Relaxed structures: Cs3K3As2

In Cs3K3As2, every As atom was replaced by P or Sb. Each began in the structure of Cs3K3As2, and the atoms and the lattice relaxed within its symmetry.

Cs3K3As2 (R-3m), unstable to distortion according to a learned potential, relaxed in PBEsol (Quantum ESPRESSO):
{"group": "R-3m", "cell": {"a": 7.089, "c": 27.139}, "sites": [["As", "6c", 0, 0, 0.258], ["Cs", "3a", 0, 0, 0], ["Cs", "6c", 0, 0, 0.3848], ["K", "9d", 0, 0.5, 0.5]]}

Cs3K3As2 (R-3m), unstable to distortion according to a learned potential, relaxed in SG4 (VASP):
{"group": "R-3m", "cell": {"a": 7.192, "c": 27.279}, "sites": [["As", "6c", 0, 0, 0.2576], ["Cs", "3a", 0, 0, 0], ["Cs", "6c", 0, 0, 0.3845], ["K", "9d", 0, 0.5, 0.5]]}

Cs3K3As2 (R-3m), unstable to distortion according to a learned potential, relaxed in HSE06 (VASP):
{"group": "R-3m", "cell": {"a": 7.277, "c": 27.61}, "sites": [["As", "6c", 0, 0, 0.2563], ["Cs", "3a", 0, 0, 0], ["Cs", "6c", 0, 0, 0.3834], ["K", "9d", 0, 0.5, 0.5]]}

Cs3K3P2 (R-3m), unstable to distortion according to a learned potential, relaxed in PBEsol (Quantum ESPRESSO):
{"group": "R-3m", "cell": {"a": 7.003, "c": 26.422}, "sites": [["Cs", "3a", 0, 0, 0], ["Cs", "6c", 0, 0, 0.3838], ["K", "9d", 0, 0.5, 0.5], ["P", "6c", 0, 0, 0.2573]]}

Cs3K3P2 (R-3m), unstable to distortion according to a learned potential, relaxed in SG4 (VASP):
{"group": "R-3m", "cell": {"a": 7.109, "c": 26.541}, "sites": [["Cs", "3a", 0, 0, 0], ["Cs", "6c", 0, 0, 0.3833], ["K", "9d", 0, 0.5, 0.5], ["P", "6c", 0, 0, 0.2567]]}

Cs3K3P2 (R-3m), unstable to distortion according to a learned potential, relaxed in HSE06 (VASP):
{"group": "R-3m", "cell": {"a": 7.194, "c": 26.91}, "sites": [["Cs", "3a", 0, 0, 0], ["Cs", "6c", 0, 0, 0.3823], ["K", "9d", 0, 0.5, 0.5], ["P", "6c", 0, 0, 0.2556]]}

Cs3K3Sb2 (R-3m), unstable to distortion according to a learned potential, relaxed in PBEsol (Quantum ESPRESSO):
{"group": "R-3m", "cell": {"a": 7.232, "c": 28.827}, "sites": [["Cs", "3a", 0, 0, 0], ["Cs", "6c", 0, 0, 0.387], ["K", "9d", 0, 0.5, 0.5], ["Sb", "6c", 0, 0, 0.2596]]}

Cs3K3Sb2 (R-3m), unstable to distortion according to a learned potential, relaxed in SG4 (VASP):
{"group": "R-3m", "cell": {"a": 7.336, "c": 28.998}, "sites": [["Cs", "3a", 0, 0, 0], ["Cs", "6c", 0, 0, 0.3869], ["K", "9d", 0, 0.5, 0.5], ["Sb", "6c", 0, 0, 0.2593]]}

Cs3K3Sb2 (R-3m), unstable to distortion according to a learned potential, relaxed in HSE06 (VASP):
{"group": "R-3m", "cell": {"a": 7.428, "c": 29.476}, "sites": [["Cs", "3a", 0, 0, 0], ["Cs", "6c", 0, 0, 0.3848], ["K", "9d", 0, 0.5, 0.5], ["Sb", "6c", 0, 0, 0.2578]]}

Cs3K3Sb2 (R-3m), held on the lattice of Cs3K3As2, relaxed in r2SCAN (VASP):
{"group": "R-3m", "cell": {"a": 7.181, "c": 27.799}, "sites": [["Cs", "3a", 0, 0, 0], ["Cs", "6c", 0, 0, 0.3912], ["K", "9d", 0, 0.5, 0.5], ["Sb", "6c", 0, 0, 0.2614]]}

Cs3K3Sb2 (R-3m), held on the lattice of Cs3K3As2, relaxed in PBEsol (Quantum ESPRESSO):
{"group": "R-3m", "cell": {"a": 7.09, "c": 27.139}, "sites": [["Cs", "3a", 0, 0, 0], ["Cs", "6c", 0, 0, 0.3929], ["K", "9d", 0, 0.5, 0.5], ["Sb", "6c", 0, 0, 0.263]]}

Cs3K3Sb2 (R-3m), held on the lattice of Cs3K3As2, relaxed in SG4 (VASP):
{"group": "R-3m", "cell": {"a": 7.191, "c": 27.279}, "sites": [["Cs", "3a", 0, 0, 0], ["Cs", "6c", 0, 0, 0.3927], ["K", "9d", 0, 0.5, 0.5], ["Sb", "6c", 0, 0, 0.2627]]}
